Relaxed surfaces of ZnHgSn2P4 (I-4)

Miller indices refer to the conventional cell with roughly a = 5.8 Å, c = 11.5 Å. A slab's termination, or an adsorbate's site, needn't be the most stable one. Unless it was free, the lattice is the bulk crystal's, which may come from another functional.

A (100) slab (4 Hg, 16 P, 8 Sn and 4 Zn atoms), relaxed in r2SCAN:
32
Lattice="5.7749 0 0 0 11.4987 0 0 0 25.9231" pbc="T T F"
P 2.184 2.126 7.165
P 3.748 3.71 7.205
Sn 3.341 11.433 8.249
Sn 0.053 2.832 8.563
Zn 3.143 5.183 8.874
Hg 5.736 8.795 9.399
P 4.141 7.056 9.987
P 4.527 1.295 10.102
P 1.321 4.433 10.066
P 1.602 10.418 10.067
Hg 2.949 2.831 11.291
Sn 2.829 8.713 11.506
Zn 0.069 0.053 11.563
Sn 5.71 5.795 11.619
P 1.435 1.483 12.903
P 4.464 10.097 12.88
P 4.199 4.348 13.043
P 1.453 7.232 13.02
Sn 2.953 0.045 14.304
Sn 0.059 2.963 14.417
Zn 2.819 5.803 14.36
Hg 5.713 8.58 14.632
P 4.136 7.044 15.821
P 4.521 1.307 15.937
P 1.285 4.669 15.856
P 1.567 10.182 15.857
Hg 2.926 3.046 16.524
Zn 5.52 10.932 17.049
Sn 2.835 8.582 17.36
Sn 5.321 5.684 17.675
P 4.914 9.459 18.718
P 0.703 7.876 18.758

A (101) slab (3 Hg, 12 P, 6 Sn and 3 Zn atoms), relaxed in r2SCAN with the first 10 atoms held:
24
Lattice="5.7749 0 0 -2.8875 6.4337 0 0 0 29.1863" pbc="T T F"
Hg 2.887 2.569 11.725
P 1.37 0.602 12.301
Sn 0 5.138 13.015
P 4.285 3.227 13.754
Sn 0 1.273 14.305
P 1.518 5.698 14.964
Zn 2.887 3.842 15.595
P 1.49 1.998 16.202
Hg 0 6.411 16.886
P -1.518 4.444 17.461
P 2.28 4.239 7.601
Sn 2.812 1.671 7.826
P -1.935 5.473 8.496
Sn 0.061 3.957 9.16
P 4.489 1.87 9.78
Zn 2.851 6.411 10.444
P 1.485 4.619 11.145
Sn -0.013 2.539 18.13
P 4.319 0.604 18.962
Sn 2.979 5.121 19.519
P 1.599 3.032 20.108
Zn 2.582 0.921 20.46
Hg -0.059 4.23 21.368
P -1.695 5.933 21.678

A (211) slab (5 Hg, 20 P, 10 Sn and 5 Zn atoms), relaxed in r2SCAN with the first 15 atoms held:
40
Lattice="7.0519 0 0 -0.0418 10.7902 0 0 0 26.6238" pbc="T T F"
P 2.433 2.283 11.204
Sn 3.484 8.472 11.55
P 1.091 9.162 11.924
Sn 2.323 4.618 12.18
P 7.022 5.478 12.553
Hg 1.161 0.764 12.81
P 5.798 1.548 13.038
Zn 7.01 7.699 13.44
P 4.756 8.446 13.724
Sn 5.849 3.845 14.07
P 3.455 4.535 14.444
Sn 4.646 10.781 14.7
P 2.334 0.851 15.072
Hg 3.484 6.927 15.33
P 1.068 7.711 15.558
Sn 4.825 4.035 7.262
P 2.267 4.016 7.413
P 0.942 0.103 7.825
P 6.949 7.004 8.336
Hg 3.123 10.357 8.509
Zn 1.884 5.918 8.75
Sn 1.155 2.41 8.974
P 5.786 2.98 9.4
Sn 0.071 9.148 9.555
Hg 5.996 5.478 10.136
P 4.832 10.126 10.174
P 3.469 6.17 10.527
Zn 4.689 1.627 10.942
Zn 2.399 3.051 16.04
P 0.119 3.793 16.306
Sn 1.115 9.947 16.675
P 5.725 10.787 17.027
Sn 0.146 6.173 17.228
Hg 5.371 2.569 17.538
P 4.883 6.994 17.58
Zn 4.294 9.189 17.981
P 3.118 3.032 18.393
Sn 3.263 5.461 18.556
P 2.153 9.179 18.92
P 1.47 7.102 19.306

A (001) slab (6 Hg, 24 P, 12 Sn and 6 Zn atoms), relaxed in r2SCAN with the first 28 atoms held:
48
Lattice="5.7749 0 0 0 11.5498 0 0 0 31.528" pbc="T T F"
Sn 0 0 11.514
Zn 2.887 2.887 11.514
Sn 0 5.775 11.514
Zn 2.887 8.662 11.514
P 4.257 1.49 12.889
P 1.518 4.285 12.889
P 4.257 7.265 12.889
P 1.518 10.059 12.889
Sn 2.887 0 14.388
Hg 0 2.887 14.388
Sn 2.887 5.775 14.388
Hg 0 8.662 14.388
P 1.397 1.37 15.888
P 4.378 4.405 15.888
P 1.397 7.145 15.888
P 4.378 10.18 15.888
Zn 0 0 17.263
Sn 2.887 2.887 17.263
Zn 0 5.775 17.263
Sn 2.887 8.662 17.263
P 4.405 1.397 18.639
P 1.37 4.378 18.639
P 4.405 7.172 18.639
P 1.37 10.153 18.639
Hg 2.887 0 20.138
Sn 0 2.887 20.138
Hg 2.887 5.775 20.138
Sn 0 8.662 20.138
P 3.727 2.125 7.077
P 2.094 3.629 7.071
Sn 0.023 2.884 8.539
Sn 0.619 9.257 8.677
Hg 3.357 0.359 8.787
Hg 2.488 5.382 8.791
P 1.427 1.475 10.136
P 1.474 7.285 10.068
P 4.346 9.988 10.07
P 4.383 4.255 10.157
P 1.339 1.448 21.602
P 4.32 9.988 21.616
P 4.29 4.168 21.744
P 1.393 7.254 21.72
Zn 3.153 2.331 22.747
Zn 2.461 9.121 22.755
Sn 4.995 6.351 22.922
Sn 5.709 11.511 23.136
P 3.606 0.778 24.435
P 2.051 10.702 24.427
